Relaxed structures from a DFT study of the reaction N-Hf(C5H5)(NMe2)2* + NH3 → N-Hf(C5H5)(NH2)(NMe2)* + HNMe2 (co-reactant's ligand exchange; following N-H* + HfCp(NMe2)3 → N-Hf(C5H5)(NMe2)2* + HNMe2; the grafted Hf is bonded to one NH of the surface) on β-Si3N4(0001) with 6.0 NH2 and 6.0 NH per nm²

They can include metastable forms and reference structures, such as a clean host or a free molecule. Learned potentials proposed many of the starting structures, and made any amorphous part.

A slab (C9H64HfN72Si45), relaxed in r2SCAN+rVV10 with the first 60 atoms held:
191
Lattice="13.1581 0 0 -6.5791 11.3953 0 0 0 27.5" pbc="T T F"
H 10.907 0.976 6
H 6.859 1.361 6
H 1.971 1.461 6
H 4.328 4.775 6
H 0.28 5.159 6
H 8.55 5.26 6
H -2.251 8.573 6
H 6.859 8.958 6
H 1.971 9.058 6
H 4.546 1.866 6.36
H -0.657 2.727 6.36
H 9.269 3.005 6.359
H -2.033 5.664 6.36
H 5.922 6.525 6.36
H 2.689 6.803 6.359
H 4.546 9.463 6.36
H -0.657 10.323 6.36
H -3.89 10.602 6.359
N 8.772 0 7.197
Si 10.487 0.212 7.197
Si 7.731 1.379 7.197
Si 1.52 2.207 7.197
N -0.203 2.392 7.197
N 4.609 2.426 7.197
N 8.752 2.779 7.197
N 2.193 3.798 7.197
Si 3.908 4.011 7.197
Si 1.152 5.177 7.197
Si 8.099 6.006 7.197
N -1.97 6.225 7.197
N 6.376 6.191 7.197
N 2.173 6.577 7.197
N -4.386 7.597 7.197
Si -2.672 7.809 7.197
Si 7.731 8.975 7.197
Si 1.52 9.804 7.197
N -0.203 9.989 7.197
N 4.609 10.023 7.197
N -4.406 10.375 7.197
N 4.386 0 8.649
N 10.985 1.02 8.649
N 1.97 1.372 8.649
N 6.783 1.406 8.649
Si 5.059 1.591 8.649
Si -1.152 2.42 8.649
Si 9.251 3.586 8.649
N -2.193 3.799 8.649
N 4.406 4.818 8.649
N 0.203 5.205 8.649
N 8.549 5.171 8.649
Si -1.52 5.389 8.649
Si 5.427 6.218 8.649
Si 2.672 7.384 8.649
N 4.386 7.597 8.649
N -2.173 8.617 8.649
N 1.97 8.969 8.649
N 6.782 9.003 8.649
Si 5.059 9.188 8.649
Si -1.152 10.017 8.649
Si -3.908 11.183 8.649
Si 10.49 0.198 10.099
Si 7.741 1.387 10.101
Si 1.506 2.208 10.101
N -0.217 2.39 10.092
N 4.619 2.415 10.094
N 8.761 2.791 10.091
N 2.193 3.8 10.132
Si 3.913 3.997 10.1
Si 1.16 5.192 10.099
Si 8.084 6.006 10.102
N -1.966 6.211 10.091
N 6.357 6.193 10.098
N 2.181 6.595 10.099
N 8.77 7.598 10.134
Si -2.665 7.798 10.101
Si 7.736 8.988 10.101
Si 1.507 9.798 10.121
N -0.218 9.982 10.094
N 4.613 10.004 10.096
N -4.399 10.387 10.091
N 2.193 11.39 10.129
N 10.992 0.997 11.547
N 0.211 5.217 11.547
Si -1.509 5.379 11.548
Si -3.898 11.202 11.544
N 4.394 0.001 11.634
N 1.959 1.374 11.551
N 6.802 1.425 11.554
Si 5.087 1.585 11.552
Si -1.163 2.401 11.552
Si 9.247 3.599 11.552
N 10.967 3.793 11.641
N 4.407 4.8 11.559
N 8.525 5.173 11.556
Si 5.409 6.208 11.556
Si 2.651 7.405 11.568
N -2.168 8.597 11.556
N 1.936 8.973 11.594
N 6.789 9.021 11.559
Si 5.065 9.185 11.561
Si -1.157 10.003 11.557
N 4.377 7.595 11.67
N -0.151 2.406 12.928
N 4.569 2.445 12.934
N 8.759 2.729 12.932
N -2.041 6.241 12.924
N 6.416 6.217 12.943
N 2.167 6.496 12.943
N -0.169 10.035 12.944
N 4.554 10.051 12.944
N -4.378 10.321 12.923
Si 10.466 0.235 13.014
Si 7.729 1.367 13.023
Si 1.54 2.192 13.019
Si 3.893 4.006 13.007
Si 1.127 5.133 13.013
Si 8.114 6.004 13.021
Si -2.692 7.818 13.013
Si 7.737 8.976 13.005
Si 1.524 9.804 13.098
N 8.77 0.002 13.175
N 2.193 3.786 13.188
N 8.757 7.598 13.185
H 4.177 1.809 13.627
H 9.518 2.676 13.612
H -0.494 3.082 13.611
H -2.471 5.605 13.594
H 2.935 6.423 13.605
H 6.074 6.879 13.634
H 4.117 9.433 13.624
H -3.619 10.268 13.602
H -0.524 10.722 13.608
H 1.741 7.979 14.329
N 10.908 1.155 14.398
N 6.759 1.311 14.435
N 2.108 1.365 14.425
N 4.37 4.878 14.446
N 0.08 5.031 14.375
N 8.676 5.175 14.424
N -2.244 8.701 14.422
N 6.759 9.024 14.447
H 5.375 5.003 14.512
H -0.619 5.751 14.479
H -1.26 8.895 14.54
N 1.937 8.965 14.543
H 6.207 9.874 14.521
H 1.823 0.406 14.554
H 11.886 1.353 14.553
H 6.112 2.055 14.641
H 8.399 4.215 14.567
H 10.45 0.861 15.247
H 4.175 6.869 15.249
H 5.026 8.262 15.171
H 7.219 0.944 15.259
H 2.048 1.89 15.286
H 4.032 4.402 15.276
H 0.491 4.775 15.259
H 8.679 5.705 15.283
H -2.662 8.385 15.286
H 7.329 8.915 15.278
H -0.342 10.155 15.578
N 4.374 7.734 15.759
H 2.171 5.789 15.983
H -0.172 7.076 16.309
H 4.942 7.444 16.548
Hf 2.368 8.923 16.599
C -0.316 10.472 16.616
H 5.789 0.068 16.67
C 1.89 6.401 16.827
C 0.659 7.078 16.998
H 11.53 0.412 17.05
H 9.751 0.559 17.068
N 1.044 10.489 17.107
H -0.969 9.792 17.199
C 10.605 0.076 17.546
N 3.888 10.032 17.505
H 5.957 9.572 17.712
C 2.71 6.705 17.935
H 3.706 6.325 18.109
C 0.733 7.808 18.204
C 4.991 9.443 18.232
H 7.355 0.752 18.401
H 4.844 8.375 18.403
C 1.033 11.076 18.433
H 10.657 0.45 18.582
H -0.043 8.437 18.612
C 2.002 7.583 18.782
H 1.998 10.971 18.925
H 0.277 10.599 19.083
H 5.109 9.908 19.224
H 2.365 8.014 19.703

A slab (C9H64HfN72Si45), relaxed in r2SCAN+rVV10 with the first 60 atoms held:
191
Lattice="13.1581 0 0 -6.5791 11.3953 0 0 0 27.5" pbc="T T F"
H 10.907 0.976 6
H 6.859 1.361 6
H 1.971 1.461 6
H 4.328 4.775 6
H 0.28 5.159 6
H 8.55 5.26 6
H -2.251 8.573 6
H 6.859 8.958 6
H 1.971 9.058 6
H 4.546 1.866 6.36
H -0.657 2.727 6.36
H 9.269 3.005 6.359
H -2.033 5.664 6.36
H 5.922 6.525 6.36
H 2.689 6.803 6.359
H 4.546 9.463 6.36
H -0.657 10.323 6.36
H -3.89 10.602 6.359
N 8.772 0 7.197
Si 10.487 0.212 7.197
Si 7.731 1.379 7.197
Si 1.52 2.207 7.197
N -0.203 2.392 7.197
N 4.609 2.426 7.197
N 8.752 2.779 7.197
N 2.193 3.798 7.197
Si 3.908 4.011 7.197
Si 1.152 5.177 7.197
Si 8.099 6.006 7.197
N -1.97 6.225 7.197
N 6.376 6.191 7.197
N 2.173 6.577 7.197
N -4.386 7.597 7.197
Si -2.672 7.809 7.197
Si 7.731 8.975 7.197
Si 1.52 9.804 7.197
N -0.203 9.989 7.197
N 4.609 10.023 7.197
N -4.406 10.375 7.197
N 4.386 0 8.649
N 10.985 1.02 8.649
N 1.97 1.372 8.649
N 6.783 1.406 8.649
Si 5.059 1.591 8.649
Si -1.152 2.42 8.649
Si 9.251 3.586 8.649
N -2.193 3.799 8.649
N 4.406 4.818 8.649
N 0.203 5.205 8.649
N 8.549 5.171 8.649
Si -1.52 5.389 8.649
Si 5.427 6.218 8.649
Si 2.672 7.384 8.649
N 4.386 7.597 8.649
N -2.173 8.617 8.649
N 1.97 8.969 8.649
N 6.782 9.003 8.649
Si 5.059 9.188 8.649
Si -1.152 10.017 8.649
Si -3.908 11.183 8.649
Si 10.489 0.199 10.098
Si 7.742 1.386 10.101
Si 1.506 2.209 10.1
N -0.217 2.393 10.091
N 4.619 2.416 10.092
N 8.76 2.792 10.091
N 2.194 3.801 10.133
Si 3.914 3.998 10.101
Si 1.16 5.191 10.099
Si 8.084 6.006 10.102
N -1.965 6.211 10.091
N 6.355 6.195 10.101
N 2.183 6.595 10.101
N 8.77 7.597 10.133
Si -2.665 7.797 10.1
Si 7.737 8.986 10.101
Si 1.507 9.796 10.12
N -0.216 9.98 10.091
N 4.615 10.004 10.1
N -4.401 10.387 10.089
N 2.194 11.389 10.127
N 10.986 1.005 11.543
N 1.955 1.373 11.55
Si 5.087 1.578 11.543
Si -1.164 2.405 11.55
N 0.211 5.215 11.548
Si -1.509 5.38 11.549
Si -1.16 10.003 11.549
Si -3.898 11.203 11.537
N 6.802 1.424 11.551
Si 9.245 3.6 11.553
N 10.964 3.796 11.642
N 4.41 4.796 11.564
N 8.526 5.175 11.558
Si 5.411 6.207 11.562
Si 2.651 7.404 11.571
N -2.166 8.595 11.554
N 1.935 8.971 11.594
N 6.794 9.018 11.565
Si 5.072 9.189 11.566
N -2.186 11.394 11.617
N 4.378 7.598 11.686
N -0.155 2.408 12.927
N 4.561 2.425 12.925
N 8.754 2.73 12.933
N -2.034 6.242 12.927
N 6.419 6.217 12.945
N 2.173 6.486 12.944
N -0.175 10.044 12.933
N 4.581 10.076 12.944
N -4.365 10.322 12.917
Si 10.466 0.247 13.012
Si 7.726 1.365 13.022
Si 1.535 2.189 13.018
Si 3.897 3.988 13.009
Si 1.127 5.127 13.013
Si 8.118 6.007 13.023
Si -2.683 7.819 13.015
Si 7.75 8.98 13.009
Si 1.514 9.808 13.093
N 8.772 0 13.171
N 2.193 3.781 13.189
N 8.766 7.599 13.185
H 4.174 1.788 13.62
H 9.511 2.679 13.616
H -0.499 3.08 13.613
H -2.462 5.608 13.601
H 2.937 6.379 13.605
H -3.608 10.279 13.598
H -0.533 10.72 13.605
H 6.062 6.849 13.655
H 4.205 9.482 13.675
H 1.613 7.992 14.345
N 10.897 1.165 14.402
N 6.755 1.304 14.434
N 2.092 1.361 14.429
N 0.092 5.037 14.385
N 8.672 5.179 14.43
H 3.997 7.743 14.444
N -2.232 8.705 14.424
N 4.4 4.813 14.461
H 5.408 4.924 14.511
H -0.602 5.762 14.494
H -1.248 8.901 14.544
N 1.874 8.965 14.542
N 6.818 9.057 14.481
H 1.8 0.403 14.556
H 11.874 1.359 14.563
H 6.104 2.045 14.638
H 8.395 4.218 14.568
H 6.262 9.904 14.553
H 10.439 0.854 15.247
H 7.22 0.949 15.26
H 2.005 1.888 15.287
H 4.077 4.303 15.277
H 0.518 4.79 15.265
H 8.651 5.709 15.289
H 5.261 8.197 15.326
H -2.647 8.382 15.288
H 7.438 8.998 15.283
N 4.335 7.762 15.402
H 4.482 6.778 15.612
H -0.293 10.193 15.649
H 2.289 5.793 15.939
H -0.066 7 16.437
Hf 2.465 8.927 16.558
C -0.229 10.47 16.697
H 5.888 0.067 16.808
C 2.05 6.398 16.801
H 11.583 0.542 17.057
C 0.814 7.034 17.063
N 1.146 10.459 17.145
H 9.804 0.595 17.171
H -0.866 9.772 17.277
H 6.165 9.851 17.326
N 4.055 10.064 17.284
C 10.699 0.092 17.537
H 5.259 8.373 17.684
C 2.941 6.735 17.845
C 5.258 9.455 17.815
H 3.966 6.406 17.937
C 0.95 7.768 18.26
H 7.555 0.674 18.517
C 1.187 10.988 18.495
H 10.789 0.315 18.613
C 2.265 7.588 18.744
H 0.185 8.373 18.721
H 5.372 9.659 18.892
H 2.158 10.826 18.961
H 0.428 10.514 19.142
H 2.68 8.029 19.637

A slab (C9H64HfN72Si45), relaxed in r2SCAN+rVV10 with the first 60 atoms held:
191
Lattice="13.1581 0 0 -6.5791 11.3953 0 0 0 27.5" pbc="T T F"
H 10.907 0.976 6
H 6.859 1.361 6
H 1.971 1.461 6
H 4.328 4.775 6
H 0.28 5.159 6
H 8.55 5.26 6
H -2.251 8.573 6
H 6.859 8.958 6
H 1.971 9.058 6
H 4.546 1.866 6.36
H -0.657 2.727 6.36
H 9.269 3.005 6.359
H -2.033 5.664 6.36
H 5.922 6.525 6.36
H 2.689 6.803 6.359
H 4.546 9.463 6.36
H -0.657 10.323 6.36
H -3.89 10.602 6.359
N 8.772 0 7.197
Si 10.487 0.212 7.197
Si 7.731 1.379 7.197
Si 1.52 2.207 7.197
N -0.203 2.392 7.197
N 4.609 2.426 7.197
N 8.752 2.779 7.197
N 2.193 3.798 7.197
Si 3.908 4.011 7.197
Si 1.152 5.177 7.197
Si 8.099 6.006 7.197
N -1.97 6.225 7.197
N 6.376 6.191 7.197
N 2.173 6.577 7.197
N -4.386 7.597 7.197
Si -2.672 7.809 7.197
Si 7.731 8.975 7.197
Si 1.52 9.804 7.197
N -0.203 9.989 7.197
N 4.609 10.023 7.197
N -4.406 10.375 7.197
N 4.386 0 8.649
N 10.985 1.02 8.649
N 1.97 1.372 8.649
N 6.783 1.406 8.649
Si 5.059 1.591 8.649
Si -1.152 2.42 8.649
Si 9.251 3.586 8.649
N -2.193 3.799 8.649
N 4.406 4.818 8.649
N 0.203 5.205 8.649
N 8.549 5.171 8.649
Si -1.52 5.389 8.649
Si 5.427 6.218 8.649
Si 2.672 7.384 8.649
N 4.386 7.597 8.649
N -2.173 8.617 8.649
N 1.97 8.969 8.649
N 6.782 9.003 8.649
Si 5.059 9.188 8.649
Si -1.152 10.017 8.649
Si -3.908 11.183 8.649
Si 10.49 0.199 10.1
Si 7.739 1.388 10.101
Si 1.506 2.207 10.102
N -0.218 2.391 10.094
N 4.614 2.412 10.091
N 8.762 2.79 10.091
N 2.193 3.799 10.135
Si 3.914 3.998 10.1
Si 1.161 5.191 10.1
Si 8.085 6.007 10.101
N -1.961 6.212 10.093
N 6.359 6.191 10.095
N 2.181 6.594 10.097
N -4.387 7.598 10.131
Si -2.665 7.798 10.101
Si 7.736 8.987 10.102
Si 1.506 9.8 10.116
N -0.218 9.987 10.095
N 4.613 10.007 10.096
N -4.402 10.389 10.094
N 2.192 11.392 10.132
Si 5.073 1.579 11.546
Si 9.254 3.602 11.549
N 10.989 1 11.551
N 1.948 1.373 11.557
N 6.792 1.427 11.552
Si -1.163 2.404 11.554
N -2.186 3.799 11.641
N 4.414 4.795 11.556
N 0.22 5.223 11.555
N 8.535 5.174 11.552
Si -1.502 5.386 11.553
Si 5.416 6.205 11.556
Si 2.662 7.406 11.561
N -2.165 8.598 11.554
N 1.936 8.973 11.587
N 6.79 9.018 11.557
Si 5.07 9.185 11.56
Si -1.162 10.005 11.556
Si -3.914 11.196 11.555
N -2.197 11.391 11.638
N 4.383 7.595 11.657
N -0.159 2.413 12.937
N 4.546 2.431 12.927
N 8.771 2.728 12.927
N -2.021 6.248 12.933
N 6.428 6.22 12.935
N 2.197 6.501 12.944
N -0.169 10.044 12.942
N 4.55 10.053 12.943
N -4.403 10.319 12.939
Si 10.462 0.235 13.016
Si 7.726 1.379 13.012
Si 1.534 2.198 13.024
Si 3.901 4.006 13.011
Si 1.146 5.145 13.014
Si 8.123 6.006 13.015
Si -2.681 7.825 13.016
Si 7.726 8.956 13.015
Si 1.523 9.81 13.077
N 8.76 0.009 13.184
N 2.195 3.789 13.194
N -4.386 7.595 13.172
H 4.13 1.797 13.609
H 9.526 2.672 13.61
H -0.511 3.078 13.624
H -2.456 5.611 13.601
H 2.998 6.398 13.569
H 6.094 6.902 13.615
H 4.149 9.423 13.636
H -3.644 10.265 13.619
H -0.536 10.702 13.626
H 1.82 7.955 14.255
N 10.879 1.144 14.423
N 2.095 1.369 14.432
N 6.732 1.398 14.427
N 4.387 4.898 14.407
N 0.121 5.086 14.406
N 8.688 5.183 14.43
N -2.24 8.717 14.423
N 6.722 8.895 14.431
H 6.054 2.149 14.463
H 5.374 5.103 14.481
H -0.524 5.854 14.525
H -1.252 8.913 14.527
N 1.947 8.944 14.507
H 6.087 9.675 14.541
H 1.792 0.417 14.572
H 11.861 1.316 14.585
H 8.372 4.234 14.573
H 10.433 0.734 15.237
H 7.277 1.373 15.279
H 2.055 1.906 15.287
H 4.016 4.56 15.285
H 0.562 4.821 15.275
H 8.619 5.734 15.277
H -2.618 8.318 15.276
H 7.257 8.743 15.278
H 2.315 6.071 15.606
H 0.212 10.79 15.779
H 4.66 7.287 16.016
H -2.255 5.797 16.096
H -1.351 10.225 16.347
C 2.605 6.582 16.508
H -1.305 7.016 16.623
Hf 2.142 9.037 16.57
H 5.149 9.886 16.609
C 3.845 7.234 16.726
C -0.344 10.51 16.679
H 11.731 0.248 16.771
N -2.197 6.554 16.771
N 3.258 10.72 17.031
C 4.704 10.718 17.159
H 6.131 0.024 17.293
H 9.66 1.424 17.265
N 0.323 9.44 17.4
H 8.202 0.498 17.658
C 9.291 0.486 17.71
H -2.157 6.127 17.689
C 1.804 6.764 17.655
H 0.795 6.402 17.784
C 3.807 7.806 18.019
H 5.018 10.637 18.213
H -1.483 8.791 18.276
H 4.595 8.373 18.487
C 2.546 7.526 18.589
C -0.453 9.059 18.556
H 9.573 0.506 18.775
H -0.008 8.21 19.073
H -0.527 9.888 19.277
H 2.211 7.849 19.563

A slab (C9H64HfN72Si45), relaxed in r2SCAN+rVV10 with the first 60 atoms held:
191
Lattice="13.1581 0 0 -6.5791 11.3953 0 0 0 27.5" pbc="T T F"
H 10.907 0.976 6
H 6.859 1.361 6
H 1.971 1.461 6
H 4.328 4.775 6
H 0.28 5.159 6
H 8.55 5.26 6
H -2.251 8.573 6
H 6.859 8.958 6
H 1.971 9.058 6
H 4.546 1.866 6.36
H -0.657 2.727 6.36
H 9.268 3.005 6.359
H -2.033 5.664 6.36
H 5.922 6.525 6.36
H 2.69 6.803 6.359
H 4.546 9.463 6.36
H -0.657 10.323 6.36
H -3.89 10.602 6.359
N 8.772 0 7.197
Si 10.487 0.212 7.197
Si 7.731 1.378 7.197
Si 1.52 2.207 7.197
N -0.203 2.392 7.197
N 4.609 2.426 7.197
N 8.752 2.779 7.197
N 2.193 3.798 7.197
Si 3.908 4.011 7.197
Si 1.152 5.177 7.197
Si 8.099 6.006 7.197
N -1.97 6.225 7.197
N 6.376 6.19 7.197
N 2.173 6.577 7.197
N -4.386 7.597 7.197
Si -2.672 7.809 7.197
Si 7.731 8.975 7.197
Si 1.52 9.804 7.197
N -0.203 9.989 7.197
N 4.609 10.023 7.197
N -4.406 10.375 7.197
N 4.386 0 8.649
N 10.985 1.02 8.649
N 1.97 1.372 8.649
N 6.782 1.406 8.649
Si 5.059 1.591 8.649
Si -1.152 2.42 8.649
Si 9.251 3.586 8.649
N -2.193 3.798 8.649
N 4.406 4.818 8.649
N 0.203 5.205 8.649
N 8.549 5.171 8.649
Si -1.52 5.39 8.649
Si 5.427 6.218 8.649
Si 2.672 7.384 8.649
N 4.386 7.597 8.649
N -2.173 8.617 8.649
N 1.97 8.969 8.649
N 6.782 9.003 8.649
Si 5.059 9.188 8.649
Si -1.152 10.017 8.649
Si -3.908 11.183 8.649
Si 10.49 0.199 10.101
Si 7.739 1.389 10.101
Si 1.506 2.207 10.103
N -0.218 2.39 10.094
N 4.614 2.412 10.091
N 8.762 2.79 10.091
N 2.193 3.799 10.134
Si 3.914 3.997 10.1
Si 1.161 5.191 10.1
Si 8.085 6.007 10.101
N -1.961 6.213 10.094
N 6.359 6.19 10.095
N 2.181 6.594 10.098
N -4.387 7.598 10.131
Si -2.665 7.798 10.101
Si 7.735 8.987 10.102
Si 1.506 9.8 10.116
N -0.219 9.987 10.096
N 4.613 10.007 10.097
N -4.403 10.389 10.094
N 2.192 11.392 10.133
Si 5.073 1.579 11.547
Si 9.255 3.602 11.549
N 10.988 1 11.553
N 1.948 1.373 11.557
N 6.792 1.428 11.553
Si -1.163 2.403 11.555
N -2.186 3.799 11.642
N 4.414 4.795 11.557
N 0.219 5.223 11.556
N 8.535 5.174 11.552
Si -1.502 5.386 11.553
Si 5.416 6.206 11.556
Si 2.661 7.406 11.561
N -2.166 8.599 11.554
N 1.936 8.973 11.588
N 6.79 9.018 11.557
Si 5.069 9.185 11.561
Si -1.163 10.006 11.556
Si -3.914 11.196 11.555
N -2.197 11.392 11.638
N 4.383 7.596 11.658
N -0.159 2.412 12.938
N 4.545 2.431 12.927
N 8.773 2.727 12.926
N -2.021 6.248 12.934
N 6.427 6.221 12.935
N 2.196 6.5 12.944
N -0.17 10.044 12.942
N 4.549 10.052 12.944
N -4.403 10.319 12.938
Si 10.461 0.234 13.018
Si 7.726 1.379 13.013
Si 1.533 2.198 13.024
Si 3.901 4.006 13.012
Si 1.146 5.145 13.015
Si 8.123 6.006 13.015
Si -2.682 7.825 13.016
Si 7.726 8.956 13.014
Si 1.522 9.809 13.079
N 8.759 0.008 13.187
N 2.195 3.788 13.194
N -4.386 7.595 13.172
H 4.128 1.797 13.608
H 9.528 2.672 13.609
H -0.511 3.076 13.626
H -2.456 5.611 13.601
H 2.996 6.399 13.57
H 6.094 6.904 13.615
H 4.149 9.421 13.637
H -3.644 10.265 13.618
H -0.539 10.699 13.628
H 1.811 7.952 14.252
N 10.878 1.142 14.425
N 2.095 1.369 14.432
N 6.732 1.406 14.427
N 4.386 4.897 14.409
N 0.122 5.085 14.406
N 8.686 5.183 14.431
N -2.242 8.718 14.424
N 6.724 8.896 14.43
H 6.053 2.155 14.457
H 5.374 5.105 14.48
H -0.527 5.85 14.524
H -1.255 8.911 14.535
N 1.942 8.939 14.507
H 6.088 9.675 14.54
H 1.793 0.416 14.571
H 11.86 1.312 14.59
H 8.372 4.233 14.57
H 10.43 0.735 15.239
H 7.278 1.391 15.28
H 2.054 1.905 15.287
H 4.022 4.55 15.285
H 0.562 4.823 15.276
H 8.61 5.732 15.277
H -2.632 8.33 15.276
H 7.261 8.747 15.276
H 2.323 6.064 15.607
H 0.242 10.816 15.791
H -2.279 5.804 16.079
H 4.653 7.283 16.078
H -1.338 10.269 16.323
C 2.588 6.575 16.518
H -1.319 7.016 16.603
Hf 2.123 9.027 16.574
H 5.128 9.844 16.591
C -0.333 10.534 16.677
H 11.733 0.206 16.752
N -2.204 6.546 16.768
C 3.822 7.228 16.768
N 3.253 10.7 17.036
C 4.699 10.681 17.146
H 6.144 0.042 17.3
H 9.681 1.403 17.294
N 0.304 9.446 17.396
C 1.76 6.751 17.645
H 8.217 0.49 17.693
C 9.306 0.465 17.733
H -2.135 6.1 17.675
H 0.748 6.387 17.75
C 3.751 7.795 18.063
H -1.525 8.817 18.239
H 5.026 10.596 18.196
C -0.495 9.064 18.536
C 2.478 7.51 18.6
H 4.525 8.363 18.553
H 9.601 0.471 18.795
H -0.072 8.202 19.049
H -0.564 9.885 19.266
H 2.119 7.829 19.567

A slab (C9H61HfN71Si45), relaxed in r2SCAN+rVV10 with the first 60 atoms held:
187
Lattice="13.1581 0 0 -6.5791 11.3953 0 0 0 27.5" pbc="T T F"
H 10.907 0.976 6
H 6.859 1.361 6
H 1.971 1.461 6
H 4.328 4.775 6
H 0.28 5.159 6
H 8.55 5.26 6
H -2.251 8.573 6
H 6.859 8.958 6
H 1.971 9.058 6
H 4.546 1.866 6.36
H -0.657 2.727 6.36
H 9.268 3.005 6.359
H -2.033 5.664 6.36
H 5.922 6.525 6.36
H 2.69 6.803 6.359
H 4.546 9.463 6.36
H -0.657 10.323 6.36
H -3.89 10.602 6.359
N 8.772 0 7.197
Si 10.487 0.212 7.197
Si 7.731 1.378 7.197
Si 1.52 2.207 7.197
N -0.203 2.392 7.197
N 4.609 2.426 7.197
N 8.752 2.779 7.197
N 2.193 3.798 7.197
Si 3.908 4.011 7.197
Si 1.152 5.177 7.197
Si 8.099 6.006 7.197
N -1.97 6.225 7.197
N 6.376 6.19 7.197
N 2.173 6.577 7.197
N -4.386 7.597 7.197
Si -2.672 7.809 7.197
Si 7.731 8.975 7.197
Si 1.52 9.804 7.197
N -0.203 9.989 7.197
N 4.609 10.023 7.197
N -4.406 10.375 7.197
N 4.386 0 8.649
N 10.985 1.02 8.649
N 1.97 1.372 8.649
N 6.782 1.406 8.649
Si 5.059 1.591 8.649
Si -1.152 2.42 8.649
Si 9.251 3.586 8.649
N -2.193 3.798 8.649
N 4.406 4.818 8.649
N 0.203 5.205 8.649
N 8.549 5.171 8.649
Si -1.52 5.39 8.649
Si 5.427 6.218 8.649
Si 2.672 7.384 8.649
N 4.386 7.597 8.649
N -2.173 8.617 8.649
N 1.97 8.969 8.649
N 6.782 9.003 8.649
Si 5.059 9.188 8.649
Si -1.152 10.017 8.649
Si -3.908 11.183 8.649
Si 10.491 0.199 10.098
Si 7.738 1.387 10.102
Si 1.507 2.208 10.102
N -0.217 2.391 10.093
N 4.616 2.413 10.095
N 8.76 2.788 10.091
N 2.193 3.799 10.131
Si 3.914 3.999 10.102
Si 1.16 5.191 10.101
Si 8.084 6.007 10.101
N -1.964 6.21 10.094
N 6.358 6.193 10.096
N 2.181 6.595 10.1
N -4.387 7.598 10.129
Si -2.665 7.797 10.099
Si 7.737 8.987 10.1
Si 1.507 9.8 10.115
N -0.218 9.986 10.096
N 4.615 10.008 10.097
N -4.4 10.389 10.094
N 2.193 11.392 10.132
N 10.991 1.002 11.547
N 1.954 1.374 11.556
N 6.793 1.417 11.553
Si 5.076 1.585 11.556
Si -1.162 2.407 11.553
Si 9.244 3.599 11.551
N 10.964 3.794 11.645
N 4.408 4.804 11.557
N 0.216 5.218 11.552
N 8.53 5.171 11.551
Si -1.505 5.38 11.552
Si 5.414 6.21 11.557
Si 2.662 7.406 11.565
N -2.166 8.598 11.551
N 1.945 8.976 11.583
N 6.791 9.017 11.555
Si 5.072 9.19 11.562
Si -1.161 10.005 11.557
Si -3.911 11.196 11.556
N -2.194 11.394 11.648
N 4.383 7.602 11.663
N -0.153 2.42 12.933
N 4.569 2.453 12.939
N 8.738 2.733 12.932
N -2.018 6.243 12.932
N 6.42 6.211 12.939
N 2.18 6.514 12.949
N -0.164 10.027 12.943
N -4.402 10.314 12.936
Si 10.462 0.247 13.01
Si 7.716 1.367 13.021
Si 1.54 2.205 13.019
Si 3.899 4.021 13.016
Si 1.14 5.153 13.016
Si 8.114 5.996 13.015
Si -2.685 7.812 13.004
Si 7.733 8.946 13.007
N 4.559 10.064 12.951
Si 1.53 9.805 13.073
N 8.767 0.006 13.187
N 2.195 3.795 13.185
N 8.773 7.583 13.167
H 4.169 1.82 13.63
H 9.498 2.689 13.61
H -0.489 3.108 13.607
H -2.426 5.611 13.619
H 2.959 6.426 13.603
H 6.092 6.897 13.619
H 4.128 9.428 13.621
H -3.642 10.261 13.615
H -0.514 10.707 13.618
N 10.883 1.204 14.382
N 6.739 1.29 14.438
N 2.1 1.372 14.427
N 4.342 4.922 14.432
N 0.123 5.072 14.41
N 8.673 5.172 14.429
H 1.788 7.982 14.357
N -2.243 8.721 14.401
N 6.729 8.864 14.412
H 5.329 5.117 14.541
H -1.26 8.94 14.471
N 1.965 8.98 14.523
H 6.066 9.62 14.496
H 1.79 0.419 14.555
H 11.849 1.431 14.563
H 6.097 2.038 14.647
H 8.357 4.223 14.572
H -0.514 5.843 14.558
H 10.359 1.017 15.223
H 7.196 0.913 15.258
H 2.018 1.903 15.283
H 3.952 4.538 15.283
H 0.631 4.862 15.257
H 8.614 5.716 15.278
H -2.605 8.361 15.274
H 7.237 8.736 15.277
H 4.851 10.518 15.592
H -1.071 10.936 16.057
H 2.603 6.379 16.152
H -0.521 9.264 16.271
H 4.917 7.975 16.475
C 4.481 10.156 16.535
Hf 2.118 9.306 16.564
C -0.584 10.243 16.756
H 1.351 5.493 17.033
C 4.508 8.821 17.01
C 2.045 6.344 17.094
N 0.743 10.692 17.159
N 1.331 7.577 17.335
H 10.246 0.621 17.438
H 6.718 1.302 17.447
C 3.84 10.953 17.505
H -1.241 10.121 17.63
H 2.761 6.104 17.902
C 7.226 0.481 17.978
H 8.21 0.836 18.279
C 3.905 8.808 18.292
H -0.217 6.702 18.471
C 0.546 7.492 18.545
C 3.483 10.118 18.593
H 0.036 8.436 18.743
H 6.639 0.289 18.889
H 3.759 7.939 18.916
H 1.168 7.255 19.425
H 2.957 10.425 19.485
